Relaxed structures from a DFT study of these cases:
- the reaction MoCl5 → MoCl4* + Cl* on bare W(110)
- MoCl5 adsorbed on bare W(110)

They can include metastable forms and reference structures, such as a clean host or a free molecule. Learned potentials proposed many of the starting structures, and made any amorphous part.

A slab (Cl5MoW64, net moment 0.8 μB), relaxed in r2SCAN+rVV10 with the first 32 atoms held:
70
Lattice="10.9511 0 0 -3.6504 10.3248 0 0 0 25" pbc="T T F"
W 0.913 1.291 6
W 3.65 1.291 6
W 6.388 1.291 6
W 9.126 1.291 6
W 0 3.872 6
W 2.738 3.872 6
W 5.476 3.872 6
W 8.213 3.872 6
W -0.913 6.453 6
W 1.825 6.453 6
W 4.563 6.453 6
W 7.301 6.453 6
W -1.825 9.034 6
W 0.913 9.034 6
W 3.65 9.034 6
W 6.388 9.034 6
W 0 0 8.235
W 2.738 0 8.235
W 5.476 0 8.235
W 8.213 0 8.235
W -0.913 2.581 8.235
W 1.825 2.581 8.235
W 4.563 2.581 8.235
W 7.301 2.581 8.235
W -1.825 5.162 8.235
W 0.913 5.162 8.235
W 3.65 5.162 8.235
W 6.388 5.162 8.235
W -2.738 7.744 8.235
W 0 7.744 8.235
W 2.738 7.744 8.235
W 5.476 7.744 8.235
W 0.937 1.273 10.489
W 3.662 1.281 10.481
W 6.408 1.308 10.454
W 9.14 1.288 10.477
W 0.007 3.859 10.477
W 2.725 3.864 10.472
W 5.462 3.882 10.473
W 8.211 3.873 10.489
W -0.922 6.43 10.455
W 1.817 6.442 10.487
W 4.556 6.458 10.479
W 7.287 6.463 10.473
W -1.812 9.027 10.481
W 0.9 9.043 10.465
W 3.658 9.045 10.487
W 6.391 9.049 10.473
W -0.892 2.567 12.625
W 1.842 2.592 12.627
W 4.564 2.626 12.614
W 7.301 2.606 12.605
W 6.42 5.14 12.64
W 9.103 5.152 12.605
W 8.173 7.727 12.614
W 2.678 7.786 12.632
W 7.297 10.305 12.628
W 5.496 0.06 12.652
W 0.925 5.142 12.692
W 3.652 5.165 12.67
W -0.049 7.705 12.655
W 5.474 7.741 12.671
W 4.587 10.32 12.691
W -0.87 10.295 12.813
Cl 4.014 6.841 14.54
Cl 6.769 0.247 14.845
Cl 0.221 6.445 14.849
Mo 1.201 8.836 14.795
Cl -0.764 10.217 15.253
Cl 1.94 8.324 16.949

A slab (Cl5MoW64, net moment 0.8 μB), relaxed in r2SCAN+rVV10 with the first 32 atoms held:
70
Lattice="10.9511 0 0 -3.6504 10.3248 0 0 0 25" pbc="T T F"
W 0.913 1.291 6
W 3.65 1.291 6
W 6.388 1.291 6
W 9.126 1.291 6
W 0 3.872 6
W 2.738 3.872 6
W 5.476 3.872 6
W 8.213 3.872 6
W -0.913 6.453 6
W 1.825 6.453 6
W 4.563 6.453 6
W 7.301 6.453 6
W -1.825 9.034 6
W 0.913 9.034 6
W 3.65 9.034 6
W 6.388 9.034 6
W 0 0 8.235
W 2.738 0 8.235
W 5.476 0 8.235
W 8.213 0 8.235
W -0.913 2.581 8.235
W 1.825 2.581 8.235
W 4.563 2.581 8.235
W 7.301 2.581 8.235
W -1.825 5.162 8.235
W 0.913 5.162 8.235
W 3.65 5.162 8.235
W 6.388 5.162 8.235
W -2.738 7.744 8.235
W 0 7.744 8.235
W 2.738 7.744 8.235
W 5.476 7.744 8.235
W 0.931 1.308 10.455
W 3.665 1.288 10.477
W 6.413 1.273 10.49
W 9.137 1.281 10.481
W -0.014 3.882 10.473
W 2.736 3.873 10.488
W 5.483 3.859 10.477
W 8.201 3.864 10.472
W 4.553 6.43 10.455
W 7.293 6.441 10.487
W -0.919 6.457 10.478
W 1.811 6.463 10.473
W -1.817 9.046 10.487
W 0.915 9.049 10.473
W 3.663 9.027 10.481
W 6.376 9.043 10.466
W -0.911 2.626 12.614
W 1.826 2.606 12.606
W 4.583 2.567 12.626
W 7.318 2.592 12.628
W 0.945 5.139 12.64
W 3.627 5.153 12.605
W 2.696 7.727 12.614
W 8.154 7.786 12.632
W 1.821 10.305 12.629
W 0.02 0.059 12.653
W 6.4 5.141 12.691
W -1.824 5.165 12.67
W -0.002 7.741 12.671
W 5.426 7.705 12.654
W -0.889 10.32 12.691
W 4.604 10.296 12.813
Cl -1.461 6.838 14.539
Cl 1.294 0.242 14.845
Cl 5.691 6.443 14.848
Mo 6.674 8.834 14.796
Cl 4.714 10.222 15.253
Cl 7.415 8.318 16.948

A slab (Cl5MoW64, net moment 0.9 μB), relaxed in r2SCAN+rVV10 with the first 32 atoms held:
70
Lattice="10.9511 0 0 -3.6504 10.3248 0 0 0 25" pbc="T T F"
W 0.913 1.291 6
W 3.65 1.291 6
W 6.388 1.291 6
W 9.126 1.291 6
W 0 3.872 6
W 2.738 3.872 6
W 5.476 3.872 6
W 8.213 3.872 6
W -0.913 6.453 6
W 1.825 6.453 6
W 4.563 6.453 6
W 7.301 6.453 6
W -1.825 9.034 6
W 0.913 9.034 6
W 3.65 9.034 6
W 6.388 9.034 6
W 0 0 8.235
W 2.738 0 8.235
W 5.476 0 8.235
W 8.213 0 8.235
W -0.913 2.581 8.235
W 1.825 2.581 8.235
W 4.563 2.581 8.235
W 7.301 2.581 8.235
W -1.825 5.162 8.235
W 0.913 5.162 8.235
W 3.65 5.162 8.235
W 6.388 5.162 8.235
W -2.738 7.744 8.235
W 0 7.744 8.235
W 2.738 7.744 8.235
W 5.476 7.744 8.235
W 0.907 1.299 10.476
W 3.645 1.291 10.472
W 6.373 1.283 10.462
W 9.131 1.288 10.481
W -0.012 3.883 10.491
W 2.75 3.86 10.491
W 5.475 3.862 10.481
W 8.214 3.881 10.481
W 1.831 6.445 10.476
W -0.907 6.453 10.473
W 4.558 6.455 10.481
W 7.316 6.461 10.462
W -1.823 9.039 10.478
W 0.911 9.029 10.478
W 3.656 9.028 10.473
W 6.383 9.041 10.473
W 2.728 0.003 12.624
W 1.819 2.573 12.63
W 7.28 2.554 12.616
W 0.919 5.171 12.63
W 6.408 5.19 12.616
W 0.01 7.741 12.624
W -2.728 7.764 12.607
W 2.721 7.769 12.639
W -3.634 10.3 12.639
W 1.815 10.304 12.607
W -0.882 2.534 12.665
W 3.619 5.21 12.665
W 5.467 7.787 12.662
W 4.571 10.282 12.662
W 4.568 2.559 12.778
W -1.829 5.185 12.778
Cl 8.473 1.863 14.724
Cl 5.215 5.881 14.723
Mo 6.843 3.871 14.844
Cl 4.798 2.519 15.175
Cl 8.891 5.223 15.175
Cl 6.844 3.87 17.236

A slab (Cl5MoW64, net moment 1 μB), relaxed in r2SCAN+rVV10 with the first 32 atoms held:
70
Lattice="10.9511 0 0 -3.6504 10.3248 0 0 0 25" pbc="T T F"
W 0.913 1.291 6
W 3.65 1.291 6
W 6.388 1.291 6
W 9.126 1.291 6
W 0 3.872 6
W 2.738 3.872 6
W 5.476 3.872 6
W 8.213 3.872 6
W -0.913 6.453 6
W 1.825 6.453 6
W 4.563 6.453 6
W 7.301 6.453 6
W -1.825 9.034 6
W 0.913 9.034 6
W 3.65 9.034 6
W 6.388 9.034 6
W 0 0 8.235
W 2.738 0 8.235
W 5.476 0 8.235
W 8.213 0 8.235
W -0.913 2.581 8.235
W 1.825 2.581 8.235
W 4.563 2.581 8.235
W 7.301 2.581 8.235
W -1.825 5.162 8.235
W 0.913 5.162 8.235
W 3.65 5.162 8.235
W 6.388 5.162 8.235
W -2.738 7.744 8.235
W 0 7.744 8.235
W 2.738 7.744 8.235
W 5.476 7.744 8.235
W 0.914 1.292 10.457
W 3.65 1.286 10.478
W 6.387 1.29 10.463
W 9.125 1.295 10.478
W -0.004 3.867 10.475
W 2.729 3.852 10.473
W 5.459 3.878 10.483
W 8.194 3.88 10.47
W 1.831 6.437 10.474
W -0.913 6.452 10.474
W 4.564 6.455 10.491
W 7.293 6.472 10.477
W -1.82 9.037 10.476
W 0.932 9.024 10.472
W 3.67 9.025 10.488
W 6.399 9.057 10.47
W 0.047 0.002 12.643
W 8.166 0.074 12.637
W 4.606 2.507 12.635
W -0.91 2.615 12.618
W 1.785 2.582 12.646
W 7.305 2.592 12.618
W 0.854 5.184 12.625
W 9.112 5.156 12.627
W -2.681 7.719 12.628
W 0.014 7.747 12.629
W -0.915 10.291 12.62
W 1.823 10.313 12.617
W 3.605 5.155 12.702
W 5.517 7.746 12.729
W 6.362 5.194 12.759
W 2.757 7.692 12.77
Cl 3.28 3.308 14.557
Cl 5.859 9.641 14.552
Mo 4.618 6.502 14.791
Cl 6.421 4.88 15.155
Cl 2.67 7.943 15.172
Cl 5.005 6.951 17.075

A slab (Cl5MoW64, net moment 0.9 μB), relaxed in r2SCAN+rVV10 with the first 32 atoms held:
70
Lattice="10.9511 0 0 -3.6504 10.3248 0 0 0 25" pbc="T T F"
W 0.913 1.291 6
W 3.65 1.291 6
W 6.388 1.291 6
W 9.126 1.291 6
W 0 3.872 6
W 2.738 3.872 6
W 5.476 3.872 6
W 8.213 3.872 6
W -0.913 6.453 6
W 1.825 6.453 6
W 4.563 6.453 6
W 7.301 6.453 6
W -1.825 9.034 6
W 0.913 9.034 6
W 3.65 9.034 6
W 6.388 9.034 6
W 0 0 8.235
W 2.738 0 8.235
W 5.476 0 8.235
W 8.213 0 8.235
W -0.913 2.581 8.235
W 1.825 2.581 8.235
W 4.563 2.581 8.235
W 7.301 2.581 8.235
W -1.825 5.162 8.235
W 0.913 5.162 8.235
W 3.65 5.162 8.235
W 6.388 5.162 8.235
W -2.738 7.744 8.235
W 0 7.744 8.235
W 2.738 7.744 8.235
W 5.476 7.744 8.235
W 0.922 1.288 10.476
W 3.665 1.283 10.491
W 6.386 1.295 10.472
W 9.13 1.294 10.477
W 0.003 3.867 10.474
W 2.724 3.879 10.491
W 5.466 3.875 10.476
W 8.21 3.868 10.478
W -0.915 6.436 10.462
W 1.817 6.448 10.481
W 4.566 6.449 10.481
W 7.293 6.456 10.472
W -1.829 9.039 10.481
W 0.922 9.037 10.482
W 6.396 9.031 10.472
W 3.653 9.051 10.462
W 8.229 0.017 12.606
W 10.924 0.007 12.639
W -0.906 2.573 12.625
W 1.819 2.573 12.631
W 4.569 2.59 12.63
W 7.296 2.59 12.625
W 9.11 5.146 12.607
W 6.417 5.154 12.638
W -0.018 7.716 12.614
W 2.759 7.773 12.619
W 2.683 0.013 12.665
W 3.705 5.149 12.664
W 5.52 7.749 12.663
W 8.169 7.737 12.66
W 5.5 0.002 12.778
W 0.892 5.158 12.777
Cl 3.806 6.88 14.723
Cl -1.059 8.614 14.729
Mo 1.368 7.769 14.847
Cl 0.76 5.386 15.171
Cl 1.954 10.144 15.179
Cl 1.391 7.746 17.238

A slab (Cl5MoW64, net moment 1 μB), relaxed in r2SCAN+rVV10 with the first 32 atoms held:
70
Lattice="10.9511 0 0 -3.6504 10.3248 0 0 0 25" pbc="T T F"
W 0.913 1.291 6
W 3.65 1.291 6
W 6.388 1.291 6
W 9.126 1.291 6
W 0 3.872 6
W 2.738 3.872 6
W 5.476 3.872 6
W 8.213 3.872 6
W -0.913 6.453 6
W 1.825 6.453 6
W 4.563 6.453 6
W 7.301 6.453 6
W -1.825 9.034 6
W 0.913 9.034 6
W 3.65 9.034 6
W 6.388 9.034 6
W 0 0 8.235
W 2.738 0 8.235
W 5.476 0 8.235
W 8.213 0 8.235
W -0.913 2.581 8.235
W 1.825 2.581 8.235
W 4.563 2.581 8.235
W 7.301 2.581 8.235
W -1.825 5.162 8.235
W 0.913 5.162 8.235
W 3.65 5.162 8.235
W 6.388 5.162 8.235
W -2.738 7.744 8.235
W 0 7.744 8.235
W 2.738 7.744 8.235
W 5.476 7.744 8.235
W 0.905 1.282 10.458
W 3.634 1.301 10.48
W 6.37 1.3 10.474
W 9.115 1.291 10.467
W 0.015 3.857 10.484
W 2.742 3.871 10.483
W 5.468 3.885 10.479
W 8.219 3.87 10.477
W -0.892 6.439 10.483
W 1.842 6.445 10.493
W 4.578 6.479 10.466
W 7.308 6.453 10.479
W -1.817 9.021 10.468
W 0.91 9.036 10.47
W 3.649 9.039 10.478
W 6.405 9.042 10.468
W 5.48 0.007 12.621
W 8.196 0.018 12.618
W 7.302 2.578 12.628
W 10.006 2.57 12.623
W 6.446 5.133 12.622
W -1.805 5.159 12.633
W 0.004 7.731 12.632
W 5.512 7.739 12.646
W 8.208 7.713 12.636
W 2.69 7.806 12.633
W -0.91 10.272 12.612
W 7.275 10.29 12.58
W 1.788 2.524 12.695
W 3.688 5.147 12.715
W 4.531 2.607 12.769
W 0.936 5.128 12.78
Cl 4.02 7.012 14.521
Mo 2.947 3.91 14.943
Cl 1.478 2.037 15.079
Cl 4.804 2.297 15.169
Cl 0.941 5.31 15.222
Cl 3.761 4.801 16.929
